Relaxed structures: P63/mmc Ti(0001) on Pna21 ZnSiN2(010)

10 cells of Ti(0001) on 3 of ZnSiN2(010), with [1-100] along [100]; the film is strained by +3.0% and +2.8% in the plane and −1.9% along its normal. The learned potential PET-MAD placed the film on the substrate, for up to three pairs of terminations. DFT then relaxed up to 6 Å on each side of the interface, with the rest of the substrate held and the rest of the film rigid, and the same atoms of each slab alone.

The interface (N72Si36Ti50Zn36), relaxed in r2SCAN+rVV10:
194
Lattice="0 5.2289 0 -15.0559 0 0 0 0 43.2" pbc="T T F"
N -14.305 2.886 7.511
N -9.287 2.886 7.511
N -4.268 2.886 7.511
Zn -10.141 4.562 7.823
Zn -5.123 4.562 7.823
Zn -0.104 4.562 7.823
N -12.053 4.673 7.896
N -7.034 4.673 7.896
N -2.015 4.673 7.896
Si -12.77 3.154 7.995
Si -7.751 3.154 7.995
Si -2.733 3.154 7.995
N -12.053 2.047 9.082
N -7.035 2.047 9.082
N -2.016 2.047 9.082
Zn -10.044 2.131 9.189
Zn -5.026 2.131 9.189
Zn -0.007 2.131 9.189
Si -12.558 0.385 9.253
Si -7.54 0.385 9.253
Si -2.521 0.385 9.253
N -14.292 0.284 9.427
N -9.273 0.284 9.427
N -4.255 0.284 9.427
N -11.782 4.958 10.676
N -6.764 4.958 10.676
N -1.745 4.958 10.676
Si -10.041 4.846 10.837
Si -5.022 4.846 10.837
Si -0.004 4.846 10.837
Zn -12.55 3.071 10.864
Zn -7.531 3.071 10.864
Zn -2.512 3.071 10.864
N -14.583 3.169 10.985
N -9.564 3.169 10.985
N -4.546 3.169 10.985
N -14.578 0.561 12.227
N -9.56 0.561 12.227
N -4.541 0.561 12.227
Zn -12.547 0.439 12.403
Zn -7.528 0.439 12.403
Zn -2.51 0.439 12.403
Si -10.038 2.233 12.384
Si -5.019 2.233 12.384
Si 0 2.233 12.384
N -11.776 2.323 12.551
N -6.757 2.323 12.551
N -1.739 2.323 12.551
N -14.285 2.906 13.785
N -9.267 2.906 13.785
N -4.248 2.906 13.785
Si -12.55 2.994 13.949
Si -7.531 2.994 13.949
Si -2.513 2.994 13.949
Zn -10.037 4.792 13.945
Zn -5.018 4.792 13.945
Zn 0 4.792 13.945
N -12.071 4.665 14.116
N -7.052 4.665 14.116
N -2.033 4.665 14.116
N -12.071 2.051 15.341
N -7.052 2.051 15.341
N -2.033 2.051 15.341
Si -12.55 0.38 15.509
Si -7.531 0.38 15.509
Si -2.513 0.38 15.509
Zn -10.037 2.178 15.513
Zn -5.018 2.178 15.513
Zn 0 2.178 15.513
N -14.285 0.291 15.673
N -9.267 0.291 15.673
N -4.248 0.291 15.673
N -11.776 4.938 16.907
N -6.757 4.938 16.907
N -1.739 4.938 16.907
Zn -12.546 3.051 17.067
Zn -7.528 3.051 17.067
Zn -2.509 3.051 17.067
Si -10.041 4.849 17.071
Si -5.022 4.849 17.071
Si -0.003 4.849 17.071
N -14.58 3.178 17.238
N -9.561 3.178 17.238
N -4.543 3.178 17.238
N -14.58 0.563 18.464
N -9.561 0.563 18.464
N -4.543 0.563 18.464
Zn -12.546 0.436 18.635
Zn -7.528 0.436 18.635
Zn -2.509 0.436 18.635
Si -10.041 2.235 18.631
Si -5.022 2.235 18.631
Si -0.003 2.235 18.631
N -11.776 2.323 18.795
N -6.757 2.323 18.795
N -1.739 2.323 18.795
N -14.286 2.903 20.032
N -9.268 2.909 20.019
N -4.236 2.927 20.01
Si -12.553 2.991 20.207
Si -7.533 2.988 20.186
Si -2.504 3.006 20.2
Zn -15.046 4.794 20.201
Zn -10.037 4.792 20.197
Zn -5.033 4.797 20.163
N -7.068 4.659 20.345
N -12.075 4.667 20.364
N -2.017 4.677 20.351
N -7.031 2.02 21.553
N -12.091 2.053 21.627
N -2.024 2.073 21.613
Si -2.513 0.398 21.732
Zn -10.066 2.15 21.692
Zn -4.999 2.228 21.729
N -4.251 0.349 21.832
Si -12.556 0.369 21.765
Si -7.542 0.36 21.751
Zn -15.049 2.17 21.757
N -9.273 0.302 21.937
N -14.288 0.279 21.956
N -11.751 4.916 23.144
N -6.766 4.88 23.106
N -1.76 4.937 23.139
Si -5.042 4.942 23.225
Zn -7.497 2.937 23.252
N -9.519 3.146 23.34
Si -10.004 4.828 23.347
Zn -2.485 3.023 23.431
N -4.506 3.295 23.395
Si -0.03 4.835 23.352
Zn -12.493 3.008 23.46
N -14.58 3.157 23.482
N -4.62 0.747 24.548
Zn -2.67 0.252 24.83
N -14.654 0.529 24.774
N -9.588 0.477 24.829
Si -9.845 2.227 24.772
Si -5.03 2.441 24.815
Zn -12.552 0.186 24.85
Si -0.016 2.224 24.889
N -6.758 2.509 25.114
Zn -7.146 4.714 25.12
N -1.717 2.449 25.357
N -11.434 2.625 25.357
Ti -8.04 1.496 26.383
Ti -4.769 0.525 26.612
Ti -3.201 3.406 26.719
Ti -9.65 3.782 26.693
Ti -11.054 0.998 26.835
Ti -12.493 3.521 26.83
Ti -13.908 0.954 26.866
Ti -0.361 3.609 26.891
Ti -1.773 0.976 27.042
Ti -6.074 3.354 26.999
Ti -9.295 1.878 28.891
Ti -7.955 4.506 28.879
Ti -6.347 1.582 28.959
Ti -3.488 1.825 29.007
Ti -1.886 4.288 29.036
Ti -10.903 4.437 29.01
Ti -13.924 4.486 29.036
Ti -12.396 1.841 29.059
Ti -0.272 1.839 29.084
Ti -4.718 4.417 29.088
Ti -13.881 0.933 31.269
Ti -10.87 0.933 31.269
Ti -7.859 0.933 31.269
Ti -4.848 0.933 31.269
Ti -1.836 0.933 31.269
Ti -12.375 3.547 31.269
Ti -9.364 3.547 31.269
Ti -6.353 3.547 31.269
Ti -3.342 3.547 31.269
Ti -0.331 3.547 31.269
Ti -12.374 1.809 33.585
Ti -9.363 1.809 33.585
Ti -6.352 1.809 33.585
Ti -3.341 1.809 33.585
Ti -0.33 1.809 33.585
Ti -13.88 4.423 33.585
Ti -10.869 4.423 33.585
Ti -7.858 4.423 33.585
Ti -4.847 4.423 33.585
Ti -1.835 4.423 33.585
Ti -13.892 0.937 35.713
Ti -10.88 0.937 35.713
Ti -7.869 0.937 35.713
Ti -4.858 0.937 35.713
Ti -1.847 0.937 35.713
Ti -12.386 3.551 35.713
Ti -9.375 3.551 35.713
Ti -6.364 3.551 35.713
Ti -3.352 3.551 35.713
Ti -0.341 3.551 35.713

The strained slab of P63/mmc Ti(0001) alone (Ti50), relaxed in r2SCAN+rVV10:
50
Lattice="0 5.2289 0 -15.0559 0 0 0 0 22.4" pbc="T T F"
Ti -13.907 0.966 6.784
Ti -10.899 0.964 6.79
Ti -7.884 0.964 6.795
Ti -4.876 0.965 6.786
Ti -1.864 0.963 6.795
Ti -12.399 3.583 6.797
Ti -9.392 3.586 6.787
Ti -6.38 3.581 6.794
Ti -3.369 3.582 6.789
Ti -0.358 3.582 6.793
Ti -12.404 1.839 8.9
Ti -9.393 1.849 8.897
Ti -6.374 1.841 8.902
Ti -3.37 1.845 8.899
Ti -0.352 1.841 8.899
Ti -13.908 4.462 8.9
Ti -10.89 4.458 8.904
Ti -7.886 4.453 8.902
Ti -4.871 4.461 8.9
Ti -1.864 4.453 8.903
Ti -13.906 0.958 11.205
Ti -10.895 0.958 11.205
Ti -7.884 0.958 11.205
Ti -4.872 0.958 11.205
Ti -1.861 0.958 11.205
Ti -12.4 3.572 11.205
Ti -9.389 3.572 11.205
Ti -6.378 3.572 11.205
Ti -3.367 3.572 11.205
Ti -0.356 3.572 11.205
Ti -12.399 1.834 13.521
Ti -9.388 1.834 13.521
Ti -6.377 1.834 13.521
Ti -3.366 1.834 13.521
Ti -0.355 1.834 13.521
Ti -13.905 4.448 13.521
Ti -10.894 4.448 13.521
Ti -7.883 4.448 13.521
Ti -4.872 4.448 13.521
Ti -1.86 4.448 13.521
Ti -13.916 0.962 15.649
Ti -10.905 0.962 15.649
Ti -7.894 0.962 15.649
Ti -4.883 0.962 15.649
Ti -1.872 0.962 15.649
Ti -12.411 3.576 15.649
Ti -9.4 3.576 15.649
Ti -6.389 3.576 15.649
Ti -3.377 3.576 15.649
Ti -0.366 3.576 15.649

The interface (N72Si36Ti50Zn36), relaxed in r2SCAN+rVV10:
194
Lattice="0 5.2289 0 -15.0559 0 0 0 0 43.2" pbc="T T F"
N -12.035 2.119 7.537
N -7.016 2.119 7.537
N -1.998 2.119 7.537
Zn -10.158 2.077 7.829
Zn -5.139 2.077 7.829
Zn -0.121 2.077 7.829
N -14.257 0.33 7.936
N -9.238 0.33 7.936
N -4.219 0.33 7.936
Si -12.631 0.675 8.043
Si -7.613 0.675 8.043
Si -2.594 0.675 8.043
N -11.761 4.924 9.127
N -6.742 4.924 9.127
N -1.723 4.924 9.127
Zn -12.557 3.094 9.219
Zn -7.538 3.094 9.219
Zn -2.519 3.094 9.219
Si -15.038 4.845 9.291
Si -10.019 4.845 9.291
Si -5.001 4.845 9.291
N -14.577 3.181 9.466
N -9.558 3.181 9.466
N -4.539 3.181 9.466
N -14.584 0.561 10.707
N -9.565 0.561 10.707
N -4.547 0.561 10.707
Zn -12.547 0.447 10.908
Zn -7.528 0.447 10.908
Zn -2.51 0.447 10.908
Si -10.045 2.239 10.864
Si -5.027 2.239 10.864
Si -0.008 2.239 10.864
N -11.784 2.33 11.011
N -6.765 2.33 11.011
N -1.747 2.33 11.011
N -14.29 2.91 12.262
N -9.271 2.91 12.262
N -4.253 2.91 12.262
Si -12.551 2.994 12.416
Si -7.533 2.994 12.416
Si -2.514 2.994 12.416
Zn -10.038 4.793 12.424
Zn -5.019 4.793 12.424
Zn 0 4.793 12.424
N -12.071 4.665 12.587
N -7.052 4.665 12.587
N -2.033 4.665 12.587
N -12.071 2.051 13.812
N -7.052 2.051 13.812
N -2.033 2.051 13.812
Si -12.55 0.38 13.98
Si -7.531 0.38 13.98
Si -2.513 0.38 13.98
Zn -10.037 2.178 13.984
Zn -5.018 2.178 13.984
Zn 0 2.178 13.984
N -14.285 0.291 14.144
N -9.267 0.291 14.144
N -4.248 0.291 14.144
N -11.776 4.938 15.378
N -6.757 4.938 15.378
N -1.739 4.938 15.378
Zn -12.546 3.051 15.538
Zn -7.528 3.051 15.538
Zn -2.509 3.051 15.538
Si -10.041 4.849 15.542
Si -5.022 4.849 15.542
Si -0.003 4.849 15.542
N -14.58 3.178 15.709
N -9.561 3.178 15.709
N -4.543 3.178 15.709
N -14.58 0.563 16.935
N -9.561 0.563 16.935
N -4.543 0.563 16.935
Zn -12.546 0.436 17.106
Zn -7.528 0.436 17.106
Zn -2.509 0.436 17.106
Si -10.041 2.235 17.102
Si -5.022 2.235 17.102
Si -0.003 2.235 17.102
N -11.776 2.323 17.266
N -6.757 2.323 17.266
N -1.739 2.323 17.266
N -14.285 2.906 18.5
N -9.267 2.906 18.5
N -4.248 2.906 18.5
Si -12.55 2.994 18.664
Si -7.531 2.994 18.664
Si -2.513 2.994 18.664
Zn -10.037 4.792 18.66
Zn -5.018 4.792 18.66
Zn 0 4.792 18.66
N -12.071 4.665 18.831
N -7.052 4.665 18.831
N -2.033 4.665 18.831
N -7.056 2.039 20.047
N -12.066 2.054 20.057
N -2.02 2.056 20.053
Si -12.546 0.382 20.234
Si -7.54 0.371 20.232
Si -2.512 0.387 20.212
Zn -10.031 2.183 20.246
Zn -5.028 2.177 20.214
N -4.25 0.298 20.347
Zn -15.043 2.182 20.251
N -14.284 0.288 20.392
N -9.279 0.287 20.387
N -6.768 4.909 21.621
N -1.737 4.946 21.61
Si -5.032 4.845 21.731
N -11.784 4.961 21.654
Zn -7.543 3.029 21.76
Zn -12.533 3.065 21.768
Zn -2.509 3.072 21.755
Si -0.005 4.848 21.791
Si -10.044 4.852 21.795
N -4.536 3.19 21.924
N -14.558 3.185 22.014
N -9.553 3.187 21.998
N -4.517 0.598 23.057
N -14.609 0.567 23.182
N -9.536 0.567 23.168
Zn -2.51 0.508 23.302
Si -5.042 2.232 23.292
Zn -12.567 0.458 23.429
Si -10.008 2.244 23.407
N -6.773 2.223 23.404
Si -0.002 2.246 23.414
Zn -7.477 0.288 23.474
N -11.756 2.367 23.477
N -1.737 2.395 23.49
N -4.298 2.845 24.741
Zn -4.886 5.081 24.826
N -14.278 2.727 24.921
Si -7.399 2.74 24.936
N -9.21 2.784 24.882
Si -12.517 3.027 24.895
Si -2.578 3.084 24.855
Zn -9.925 4.922 24.884
Zn -0.191 4.939 24.889
N -2.344 4.827 25.082
N -6.966 4.453 25.238
N -12.315 4.742 25.248
Ti -12.613 1.155 26.622
Ti -3.526 1.283 26.595
Ti -5.413 3.428 26.576
Ti -6.612 0.939 26.77
Ti -9.509 1.574 26.765
Ti -0.575 1.653 26.757
Ti -11.206 3.9 26.894
Ti -14.1 3.973 26.908
Ti -8.41 4.157 26.867
Ti -1.87 4.203 26.969
Ti -5.019 0.43 28.912
Ti -11.195 0.5 28.907
Ti -14.206 0.56 28.943
Ti -3.724 3.05 28.865
Ti -6.752 3.127 28.939
Ti -2.1 0.694 29.006
Ti -12.68 3.005 29.003
Ti -8.208 0.501 29.062
Ti -9.685 3.108 29.096
Ti -0.572 3.138 29.108
Ti -12.671 1.379 31.256
Ti -9.659 1.379 31.256
Ti -6.648 1.379 31.256
Ti -3.637 1.379 31.256
Ti -0.626 1.379 31.256
Ti -14.176 3.993 31.256
Ti -11.165 3.993 31.256
Ti -8.154 3.993 31.256
Ti -5.143 3.993 31.256
Ti -2.132 3.993 31.256
Ti -14.175 0.503 33.572
Ti -11.164 0.503 33.572
Ti -8.153 0.503 33.572
Ti -5.142 0.503 33.572
Ti -2.131 0.503 33.572
Ti -12.67 3.117 33.572
Ti -9.659 3.117 33.572
Ti -6.647 3.117 33.572
Ti -3.636 3.117 33.572
Ti -0.625 3.117 33.572
Ti -12.681 1.375 35.7
Ti -9.67 1.375 35.7
Ti -6.659 1.375 35.7
Ti -3.648 1.375 35.7
Ti -0.636 1.375 35.7
Ti -14.187 3.989 35.7
Ti -11.176 3.989 35.7
Ti -8.165 3.989 35.7
Ti -5.153 3.989 35.7
Ti -2.142 3.989 35.7
